Relaxed structures: I41/a HfGeO4(112) on C2/c Y2SiO5(10-1)

2 cells of HfGeO4(112) on 1 of Y2SiO5(10-1), with [1-10] along [010]; the film is strained by −0.1% and −2.2% in the plane and +1.2% along its normal. The learned potential PET-MAD placed the film on the substrate, for up to three pairs of terminations. DFT then relaxed up to 6 Å on each side of the interface, with the rest of the substrate held and the rest of the film rigid, and the same atoms of each slab alone.

The interface (28 Ge, 28 Hf, 192 O, 16 Si and 32 Y atoms), relaxed in r2SCAN+rVV10:
296
Lattice="6.704 0 0 0 12.4875 0 0 0 53.76" pbc="T T F"
O 2.984 3.178 6.807
O 0.395 9.418 6.782
O 1.784 0.654 6.944
O 1.585 6.897 6.947
Y 1.71 4.808 7.507
Y 1.655 11.051 7.501
Si 0.768 8.102 7.646
Si 2.59 1.858 7.657
O 6.327 4.35 7.737
O 3.739 10.589 7.738
O 3.911 1.316 8.495
Y 5.967 2.315 8.451
O 6.143 7.563 8.473
Y 4.083 8.552 8.453
O 1.522 2.506 8.772
O 1.824 8.751 8.773
O 6.327 0.091 9.139
O 3.731 6.327 9.139
Y 5.83 5.545 9.543
Y 4.233 11.784 9.547
O 1.383 5.298 9.72
O 1.971 11.54 9.716
O 5.968 3.351 10.333
O 4.085 9.591 10.335
Si 2.751 5.924 10.38
Si 0.605 12.168 10.376
Y 1.646 3.095 10.91
Y 1.706 9.342 10.909
O 3.372 4.613 11.114
O 6.68 10.858 11.107
O 0.918 0.916 11.346
O 2.44 7.162 11.346
O 5.743 5.852 11.864
O 4.314 12.095 11.866
O 3.344 2.121 12.151
O 0.009 8.365 12.151
Y 5.062 3.652 12.342
Y 4.994 9.896 12.342
O 0.649 3.321 12.822
O 2.703 9.565 12.822
Si 3.963 0.807 12.893
Si 6.093 7.051 12.893
Y 0.849 1.166 13.565
O 5.29 1.431 13.637
Y 2.503 7.409 13.565
O 4.766 7.675 13.637
O 2.914 0.32 14.04
O 0.438 6.564 14.04
O 2.914 5.276 14.24
O 0.438 11.52 14.24
O 5.29 4.165 14.642
O 4.766 10.408 14.642
Y 0.849 4.43 14.714
Y 2.503 10.674 14.714
Si 3.963 4.789 15.386
Si 6.093 11.032 15.386
O 0.649 2.274 15.457
O 2.703 8.518 15.457
Y 5.062 1.943 15.937
Y 4.994 8.187 15.937
O 3.344 3.474 16.129
O 0.009 9.718 16.129
O 4.334 6.005 16.379
O 5.722 12.249 16.379
O 0.982 4.715 16.966
O 2.37 10.959 16.966
O 3.361 1.002 17.217
O 6.695 7.246 17.217
Y 1.642 2.533 17.408
Y 1.71 8.777 17.408
O 6.055 2.202 17.888
O 4.001 8.446 17.888
Si 0.611 5.932 17.96
Si 2.741 12.175 17.96
Y 5.855 0.046 18.631
Y 4.201 6.29 18.631
O 1.414 0.312 18.703
O 1.938 6.556 18.703
O 6.266 5.444 19.106
O 3.79 11.688 19.106
O 3.79 4.157 19.306
O 6.266 10.4 19.306
O 1.414 3.046 19.709
O 1.938 9.289 19.709
Y 5.855 3.311 19.781
Y 4.201 9.555 19.781
O 6.055 1.155 20.523
Si 2.741 3.669 20.452
O 4.001 7.399 20.523
Si 0.611 9.913 20.452
Y 1.642 0.824 21.004
Y 1.71 7.068 21.004
O 3.388 2.358 21.182
O 0.003 8.59 21.202
O 0.983 11.14 21.417
O 2.368 4.88 21.468
O 5.839 3.558 22.029
O 4.362 9.817 21.999
O 3.324 12.33 22.325
O 0.056 6.094 22.381
Y 4.962 7.61 22.416
Y 5.122 1.37 22.454
O 0.69 1.148 22.995
Si 6.035 4.781 23.031
O 2.647 7.399 23.038
Si 4.035 11.028 23.006
O 4.608 5.387 23.58
O 5.402 11.672 23.647
Y 1.024 11.437 23.677
Y 2.318 5.28 23.779
O 3.053 10.528 24.2
O 0.168 4.46 24.413
O 5.097 1.985 24.634
O 2.699 3.16 24.636
O 4.954 8.071 24.587
O 0.617 9.33 24.794
Y 2.719 8.479 25.113
Y 0.728 2.147 25.183
O 0.683 12.476 25.457
Si 3.876 2.554 25.569
Si 5.98 8.882 25.553
O 2.944 6.341 25.665
Y 5.067 5.8 25.754
Y 5.302 12.295 25.878
O 5.196 10.108 26.244
O 3.35 1.21 26.368
O 6.292 7.538 26.538
O 4.359 3.75 26.575
O 6.084 1.582 26.946
O 3.658 8.642 27.306
O 1.659 2.703 27.55
O 6.508 4.753 27.612
O 1.161 8.789 27.885
O 2.578 11.312 28.036
O 6.356 11.259 28.003
O 2.752 5.154 28.283
Ge 6.363 7.534 28.342
Hf 2.708 1.084 28.399
Ge 1.265 4.19 28.406
O 4.844 6.437 28.403
Hf 4.436 10.303 28.4
O 4.56 0.167 28.546
Hf 2.854 7.324 28.548
Ge 1.104 10.447 28.501
Ge 6.102 1.052 28.575
Hf 4.67 4.285 28.566
O 0.941 6.706 29.203
O 0.951 0.62 29.28
O 5.689 8.847 29.302
O 5.783 2.632 29.355
O 3.202 2.813 29.546
O 3.078 9.124 29.652
O 0.903 4.283 30.183
O 0.875 10.557 30.271
O 3.017 0.349 30.598
O 4.834 4.573 30.618
O 3.089 6.648 30.599
O 4.785 10.752 30.564
O 5.949 0.72 31.129
O 5.995 6.999 31.19
Ge 2.839 2.991 31.29
Hf 1.166 6.073 31.349
Hf 6.189 2.957 31.39
Ge 4.523 6.093 31.444
Ge 2.81 9.247 31.379
Hf 6.159 9.212 31.378
Hf 1.154 12.335 31.385
Ge 4.474 12.27 31.403
O 1.367 2.063 31.577
O 1.347 8.286 31.564
O 4.292 2.435 32.123
O 2.53 4.518 32.158
O 4.284 8.661 32.151
O 2.507 10.766 32.216
O 6.499 4.737 32.514
O 6.464 10.981 32.516
O 4.182 6.199 33.151
O 4.182 12.443 33.151
O 1.453 0.167 33.472
O 6.37 2.268 33.521
O 1.453 6.411 33.472
O 6.37 8.512 33.521
O 2.603 2.616 34.085
O 2.603 8.86 34.085
Ge 1.128 1.69 34.313
Hf 4.488 1.73 34.284
Hf 2.811 4.832 34.282
Ge 6.174 4.873 34.252
Ge 1.128 7.934 34.313
Hf 4.488 7.974 34.284
Hf 2.811 11.076 34.282
Ge 6.174 11.116 34.252
O 4.698 3.95 34.481
O 4.698 10.194 34.481
O 0.931 4.296 35.045
O 0.931 10.54 35.045
O 5.845 0.151 35.094
O 5.845 6.395 35.094
O 3.117 0.366 35.412
O 3.117 6.61 35.412
O 0.83 1.832 36.053
O 0.83 8.076 36.053
O 4.805 2.044 36.373
O 3.018 4.145 36.422
O 4.805 8.288 36.373
O 3.018 10.389 36.422
O 5.955 4.493 36.986
O 5.955 10.737 36.986
Ge 2.822 0.506 37.153
Hf 6.163 0.466 37.183
Hf 1.136 3.607 37.185
Ge 4.48 3.567 37.215
Ge 2.822 6.75 37.153
Hf 6.163 6.709 37.183
Ge 4.48 9.811 37.215
Hf 1.136 9.851 37.185
O 1.346 5.827 37.382
O 1.346 12.071 37.382
O 4.283 6.173 37.946
O 4.283 12.416 37.946
O 2.494 2.028 37.995
O 2.494 8.272 37.995
O 6.469 2.243 38.313
O 6.469 8.486 38.313
O 4.182 3.709 38.954
O 4.182 9.953 38.954
O 1.453 3.921 39.274
O 6.37 6.022 39.323
O 1.453 10.165 39.274
O 6.37 12.266 39.323
O 2.603 0.126 39.888
O 2.603 6.37 39.888
Hf 2.811 2.342 40.084
Ge 6.174 2.383 40.054
Ge 1.128 5.444 40.116
Hf 4.488 5.484 40.087
Hf 2.811 8.586 40.084
Ge 6.174 8.626 40.054
Ge 1.128 11.688 40.116
Hf 4.488 11.727 40.087
O 4.698 1.46 40.284
O 4.698 7.704 40.284
O 0.931 1.806 40.847
O 0.931 8.05 40.847
O 5.845 3.905 40.896
O 5.845 10.149 40.896
O 3.117 4.12 41.215
O 3.117 10.363 41.215
O 0.822 5.579 41.854
O 0.822 11.823 41.854
O 3.015 1.646 42.215
O 4.797 5.795 42.175
O 3.015 7.89 42.215
O 4.797 12.039 42.175
O 5.944 2.056 42.783
O 5.944 8.3 42.783
Ge 2.762 4.28 42.944
Ge 2.762 10.524 42.944
Hf 1.124 1.111 42.958
Ge 4.495 1.088 42.987
Hf 6.117 4.266 43.027
Ge 4.495 7.332 42.987
Hf 1.124 7.354 42.958
Hf 6.117 10.51 43.027
O 1.296 3.349 43.176
O 1.296 9.593 43.176
O 4.18 3.705 43.826
O 2.488 5.782 43.811
O 4.18 9.949 43.826
O 2.488 12.026 43.811
O 6.436 6.058 44.171
O 6.436 12.301 44.171
O 4.261 1.188 44.718
O 4.261 7.432 44.718
O 1.605 1.481 44.937
O 1.605 7.725 44.937
O 6.29 3.686 45.109
O 6.29 9.929 45.109
Ge 0.929 2.829 45.806
Ge 0.929 9.073 45.806
Hf 4.344 2.912 45.864
Hf 2.782 6.201 45.933
Hf 4.344 9.156 45.864
Hf 2.782 12.445 45.933
O 2.411 3.807 46.025
Ge 6.166 6.214 45.965
O 2.411 10.051 46.025
Ge 6.166 12.457 45.965
O 4.674 5.266 46.361
O 4.674 11.509 46.361
O 6.203 1.765 46.567
O 6.203 8.009 46.567
O 0.95 5.768 46.729
O 0.95 12.012 46.729
O 3.401 1.533 46.981
O 3.401 7.777 46.981

The strained slab of I41/a HfGeO4(112) alone (28 Ge, 28 Hf and 112 O atoms), relaxed in r2SCAN+rVV10:
168
Lattice="6.704 0 0 0 12.4875 0 0 0 33.6" pbc="T T F"
O 5.004 8.7 6.952
O 3.882 2.536 7.059
O 1.781 8.82 7.242
O 6.191 4.539 7.283
O 0.033 10.983 7.403
O 1.077 2.361 7.468
O 2.48 5.037 7.665
O 2.998 11.382 7.674
O 5.05 0.284 8.005
Ge 0.983 4.146 8.047
Ge 5.898 7.577 8.021
Ge 1.541 10.384 8.017
Hf 4.403 4.125 8.135
O 4.566 6.409 8.131
Hf 4.931 10.457 8.087
Hf 3.062 1.142 8.187
Hf 2.664 7.289 8.188
Ge 6.479 1.295 8.252
O 0.697 6.759 8.525
O 1.129 0.445 8.969
O 5.691 2.597 9.13
O 6.046 8.949 9.136
O 3.35 8.969 9.236
O 3.02 2.893 9.329
O 0.784 4.365 9.847
O 1.355 10.502 9.845
O 3.229 0.406 10.246
O 2.908 6.535 10.201
O 4.959 10.831 10.193
O 4.717 4.532 10.283
O 5.891 6.969 10.824
O 6.086 0.746 10.892
Ge 2.733 9.325 10.874
Hf 1.292 12.337 11.025
Ge 2.846 3.028 11.063
Hf 6.189 2.979 11.094
Hf 1.057 6.088 11.064
Ge 4.396 6.066 11.075
Hf 6.103 9.188 11.126
Ge 4.629 12.299 11.128
O 1.325 8.272 11.193
O 1.392 2.063 11.27
O 4.306 2.439 11.846
O 4.21 8.693 11.774
O 2.466 4.543 11.885
O 2.564 10.785 11.9
O 6.466 4.755 12.202
O 6.491 10.988 12.184
O 4.178 6.211 12.834
O 4.178 12.454 12.834
O 1.449 0.179 13.154
O 6.366 2.28 13.203
O 1.449 6.423 13.154
O 6.366 8.524 13.203
O 2.599 2.628 13.767
O 2.599 8.872 13.767
Ge 6.169 4.885 13.934
Ge 6.169 11.128 13.934
Ge 1.124 1.702 13.995
Hf 4.484 1.742 13.966
Hf 2.807 4.845 13.964
Ge 1.124 7.946 13.995
Hf 4.484 7.986 13.966
Hf 2.807 11.088 13.964
O 4.694 3.962 14.163
O 4.694 10.206 14.163
O 0.927 4.308 14.727
O 0.927 10.551 14.727
O 5.841 0.163 14.776
O 5.841 6.407 14.776
O 3.113 0.378 15.094
O 3.113 6.622 15.094
O 0.826 1.844 15.735
O 0.826 8.088 15.735
O 4.801 2.056 16.055
O 3.014 4.157 16.104
O 4.801 8.3 16.055
O 3.014 10.401 16.104
O 5.951 4.505 16.669
O 5.951 10.749 16.669
Ge 2.817 0.518 16.835
Ge 2.817 6.761 16.835
Hf 6.159 0.478 16.865
Hf 1.132 3.619 16.867
Ge 4.476 3.579 16.897
Hf 6.159 6.721 16.865
Ge 4.476 9.823 16.897
Hf 1.132 9.862 16.867
O 1.342 5.839 17.064
O 1.342 12.083 17.064
O 4.279 6.185 17.628
O 4.279 12.428 17.628
O 2.489 2.04 17.677
O 2.489 8.284 17.677
O 6.465 2.255 17.996
O 6.465 8.498 17.996
O 4.178 3.721 18.636
O 4.178 9.965 18.636
O 1.449 3.933 18.956
O 6.366 6.034 19.005
O 1.449 10.177 18.956
O 6.366 12.278 19.005
O 2.599 0.138 19.57
O 2.599 6.382 19.57
Ge 6.169 2.395 19.736
Ge 6.169 8.638 19.736
Hf 2.807 2.354 19.766
Ge 1.124 5.456 19.798
Hf 4.484 5.496 19.769
Hf 2.807 8.598 19.766
Ge 1.124 11.7 19.798
Hf 4.484 11.739 19.769
O 4.694 1.472 19.966
O 4.694 7.716 19.966
O 0.927 1.818 20.53
O 0.927 8.062 20.53
O 5.841 3.917 20.578
O 5.841 10.161 20.578
O 3.113 4.132 20.897
O 3.113 10.375 20.897
O 0.818 5.591 21.536
O 0.818 11.835 21.536
O 3.011 1.658 21.898
O 4.793 5.807 21.857
O 3.011 7.902 21.898
O 4.793 12.051 21.857
O 5.94 2.068 22.465
O 5.94 8.312 22.465
Hf 1.12 1.123 22.64
Ge 2.758 4.292 22.626
Hf 1.12 7.367 22.64
Ge 2.758 10.536 22.626
Ge 4.491 1.1 22.669
Hf 6.113 4.278 22.709
Ge 4.491 7.344 22.669
Hf 6.113 10.522 22.709
O 1.291 3.361 22.858
O 1.291 9.605 22.858
O 4.176 3.717 23.508
O 2.484 5.794 23.493
O 4.176 9.961 23.508
O 2.484 12.038 23.493
O 6.432 6.07 23.853
O 6.432 12.313 23.853
O 4.256 1.2 24.4
O 4.256 7.444 24.4
O 1.601 1.493 24.619
O 1.601 7.737 24.619
O 6.285 3.697 24.791
O 6.285 9.941 24.791
Ge 0.925 2.841 25.488
Hf 4.339 2.924 25.546
Ge 0.925 9.085 25.488
Hf 4.339 9.168 25.546
Hf 2.778 6.213 25.616
Ge 6.162 6.226 25.647
Hf 2.778 12.457 25.616
Ge 6.162 12.469 25.647
O 2.407 3.819 25.707
O 2.407 10.063 25.707
O 4.67 5.278 26.044
O 4.67 11.521 26.044
O 6.199 1.777 26.249
O 6.199 8.021 26.249
O 0.946 5.78 26.411
O 0.946 12.024 26.411
O 3.396 1.545 26.663
O 3.396 7.788 26.663

The interface (28 Ge, 28 Hf, 192 O, 16 Si and 32 Y atoms), relaxed in r2SCAN+rVV10:
296
Lattice="6.704 0 0 0 12.4875 0 0 0 53.76" pbc="T T F"
O 3.948 6.205 6.606
O 6.107 12.444 6.608
O 1.373 5.324 7.045
O 1.976 11.562 7.043
Y 5.903 5.537 7.193
Y 4.15 11.778 7.189
Si 2.784 5.902 7.674
Si 0.568 12.144 7.676
O 6 3.556 7.799
O 4.055 9.799 7.8
Y 1.461 3.179 8.307
Y 1.892 9.421 8.307
O 0.897 0.965 8.614
O 3.217 4.616 8.615
O 2.464 7.208 8.617
O 0.14 10.86 8.621
O 5.678 5.846 9.332
O 4.377 12.091 9.328
O 3.307 2.072 9.447
O 0.044 8.314 9.449
Y 4.96 3.655 9.726
Y 5.098 9.901 9.727
O 0.611 3.321 10.237
O 2.741 9.565 10.238
Si 3.933 0.823 10.279
Si 6.122 7.066 10.283
Y 0.798 1.146 10.904
Y 2.554 7.391 10.906
O 5.234 1.468 11.039
O 4.821 7.712 11.041
O 2.868 0.327 11.398
O 0.482 6.572 11.404
O 2.921 5.271 11.64
O 0.429 11.515 11.639
O 5.29 4.165 12.043
O 4.766 10.408 12.043
Y 0.849 4.43 12.115
Y 2.503 10.674 12.115
Si 3.963 4.789 12.787
Si 6.093 11.032 12.787
O 0.649 2.274 12.858
O 2.703 8.518 12.858
Y 5.062 1.943 13.338
Y 4.994 8.187 13.338
O 3.344 3.474 13.529
O 0.009 9.718 13.529
O 4.334 6.005 13.78
O 5.722 12.249 13.78
O 0.982 4.715 14.367
O 2.37 10.959 14.367
O 3.361 1.002 14.618
O 6.695 7.246 14.618
Y 1.642 2.533 14.809
Y 1.71 8.777 14.809
O 6.055 2.202 15.289
O 4.001 8.446 15.289
Si 0.611 5.932 15.36
Si 2.741 12.175 15.36
Y 5.855 0.046 16.032
Y 4.201 6.29 16.032
O 1.414 0.312 16.104
O 1.938 6.556 16.104
O 6.266 5.444 16.507
O 3.79 11.688 16.507
O 3.79 4.157 16.707
O 6.266 10.4 16.707
O 1.414 3.046 17.109
O 1.938 9.289 17.109
Y 5.855 3.311 17.181
Y 4.201 9.555 17.181
O 6.055 1.155 17.924
Si 2.741 3.669 17.853
O 4.001 7.399 17.924
Si 0.611 9.913 17.853
Y 1.642 0.824 18.404
Y 1.71 7.068 18.404
O 3.361 2.355 18.596
O 6.695 8.599 18.596
O 2.37 4.886 18.846
O 0.982 11.13 18.846
O 5.722 3.596 19.433
O 4.334 9.84 19.433
O 0.009 6.127 19.684
O 3.344 12.37 19.684
Y 5.062 1.414 19.875
Y 4.994 7.658 19.875
O 0.649 1.083 20.355
Si 6.093 4.812 20.427
O 2.703 7.327 20.355
Si 3.963 11.056 20.427
Y 2.516 5.172 21.121
O 4.757 5.441 21.138
Y 0.886 11.438 21.101
O 5.308 11.673 21.152
O 0.423 4.347 21.591
O 2.929 10.573 21.586
O 2.905 2.957 21.81
O 0.43 9.396 21.94
O 5.272 1.849 22.162
Y 0.825 2.221 22.226
O 4.793 8.158 22.186
Y 2.485 8.425 22.29
Si 3.975 2.492 22.946
O 0.685 0.1 23.007
O 2.652 6.292 22.97
Si 6.044 8.841 23.017
Y 5.051 6.02 23.417
Y 5.214 12.244 23.439
O 3.467 1.209 23.843
O 4.446 3.763 23.804
O 0.006 7.572 23.784
O 5.485 10.027 23.986
O 1.066 2.6 24.428
O 2.496 8.697 24.512
O 6.657 5.051 24.902
Y 1.521 0.475 25.133
Y 1.835 6.568 25.078
O 4.033 6.16 25.264
O 6.137 12.282 25.405
Si 0.765 3.774 25.494
O 2.699 11.145 25.64
Si 2.445 9.57 25.853
Y 4.405 4.25 25.953
O 2.152 4.401 26.087
Y 5.645 10.427 26.215
O 0.941 9.324 26.523
O 6.507 3.125 26.652
O 3.828 9.005 26.71
O 1.709 1.003 27.401
O 1.873 7.116 27.437
O 5.847 7.339 27.878
O 4.219 11.51 27.883
O 4.347 5.109 27.987
O 5.437 1.33 28.1
O 0.283 11.183 28.146
Hf 0.62 2.55 28.49
O 2.678 3.288 28.538
O 0.536 4.78 28.465
Ge 3.968 8.702 28.492
Hf 2.413 5.638 28.618
Hf 0.669 8.641 28.57
Hf 2.277 11.925 28.619
Ge 5.796 5.802 28.717
O 2.493 9.703 28.787
Ge 5.619 12.148 28.762
Ge 4.11 2.375 28.983
O 5.437 9.385 29.21
O 5.525 3.227 29.515
O 3.6 7.265 29.46
O 0.707 0.697 29.728
O 3.386 0.948 29.657
O 0.925 6.97 29.798
O 5.412 5.627 30.459
O 5.254 11.781 30.455
O 0.901 3.219 30.742
O 2.648 5.319 30.73
O 0.784 9.487 30.712
O 2.485 11.571 30.781
O 3.777 2.879 31.29
O 3.746 9.124 31.332
Ge 0.583 0.611 31.504
Hf 5.705 3.795 31.548
Ge 0.583 6.866 31.52
Hf 3.947 6.917 31.537
Hf 5.627 10.001 31.524
Hf 3.922 0.605 31.643
Ge 2.31 3.815 31.594
Ge 2.24 10.014 31.566
O 5.819 1.56 31.744
O 5.832 7.829 31.745
O 2.038 1.194 32.313
O 2.053 7.447 32.3
O 0.33 5.335 32.371
O 0.25 11.581 32.367
O 4.253 5.117 32.687
O 4.231 11.33 32.7
O 1.952 3.654 33.325
O 1.952 9.898 33.325
O 5.927 3.442 33.645
O 5.927 9.685 33.645
O 4.14 1.341 33.694
O 4.14 7.585 33.694
O 0.373 0.993 34.258
O 0.373 7.237 34.258
Ge 3.944 4.98 34.425
Ge 3.944 11.224 34.425
Hf 2.258 1.879 34.457
Ge 5.602 1.919 34.487
Hf 0.582 5.021 34.455
Hf 2.258 8.123 34.457
Ge 5.602 8.162 34.487
Hf 0.582 11.264 34.455
O 2.468 5.903 34.654
O 2.468 12.147 34.654
O 5.405 5.557 35.218
O 5.405 11.801 35.218
O 3.616 3.458 35.267
O 3.616 9.702 35.267
O 0.887 3.243 35.585
O 0.887 9.487 35.585
O 5.304 1.777 36.226
O 5.304 8.021 36.226
O 2.575 1.565 36.546
O 2.575 7.808 36.546
O 0.788 5.708 36.595
O 0.788 11.951 36.595
O 3.725 5.36 37.16
O 3.725 11.604 37.16
Ge 0.592 3.103 37.326
Ge 0.592 9.347 37.326
Ge 2.25 0.042 37.388
Hf 5.61 0.002 37.358
Hf 3.934 3.144 37.356
Hf 5.61 6.246 37.358
Ge 2.25 6.286 37.388
Hf 3.934 9.387 37.356
O 5.82 4.026 37.556
O 5.82 10.27 37.556
O 2.053 3.68 38.12
O 2.053 9.924 38.12
O 0.264 1.581 38.168
O 0.264 7.825 38.168
O 4.239 1.366 38.487
O 4.239 7.61 38.487
O 1.952 6.144 39.127
O 1.952 12.388 39.127
O 5.927 5.932 39.447
O 5.927 12.175 39.447
O 4.14 3.831 39.496
O 4.14 10.074 39.496
O 0.373 3.483 40.061
O 0.373 9.727 40.061
Ge 3.944 1.227 40.227
Ge 3.944 7.47 40.227
Hf 0.582 1.267 40.257
Hf 2.258 4.369 40.26
Ge 5.602 4.409 40.289
Hf 0.582 7.51 40.257
Hf 2.258 10.613 40.26
Ge 5.602 10.652 40.289
O 2.468 2.149 40.457
O 2.468 8.393 40.457
O 5.405 1.803 41.021
O 5.405 8.047 41.021
O 3.616 5.948 41.07
O 3.616 12.192 41.07
O 0.887 5.733 41.388
O 0.887 11.977 41.388
O 5.296 4.274 42.027
O 5.296 10.517 42.027
O 2.567 4.057 42.348
O 2.567 10.301 42.348
O 0.785 1.963 42.389
O 0.785 8.207 42.389
O 3.714 1.553 42.956
O 3.714 7.797 42.956
Hf 5.598 2.498 43.131
Ge 0.532 5.573 43.117
Hf 5.598 8.742 43.131
Ge 0.532 11.817 43.117
Ge 2.265 2.521 43.16
Hf 3.887 5.587 43.201
Ge 2.265 8.765 43.16
Hf 3.887 11.831 43.201
O 5.77 0.26 43.35
O 5.77 6.504 43.35
O 0.258 4.071 43.984
O 1.95 6.148 43.999
O 0.258 10.315 43.984
O 1.95 12.391 43.999
O 4.206 3.795 44.344
O 4.206 10.039 44.344
O 2.031 2.421 44.892
O 2.031 8.665 44.892
O 6.079 2.128 45.111
O 6.079 8.372 45.111
O 4.06 6.167 45.282
O 4.06 12.411 45.282
Hf 2.114 0.697 46.037
Ge 5.403 0.78 45.979
Hf 2.114 6.941 46.037
Ge 5.403 7.024 45.979
Ge 3.936 3.639 46.138
Hf 0.552 3.652 46.107
Hf 0.552 9.896 46.107
Ge 3.936 9.883 46.138
O 0.181 6.045 46.199
O 0.181 12.289 46.199
O 2.444 4.587 46.535
O 2.444 10.831 46.535
O 3.973 1.844 46.74
O 3.973 8.088 46.74
O 5.424 4.085 46.902
O 5.424 10.329 46.902
O 1.171 2.076 47.155
O 1.171 8.32 47.155
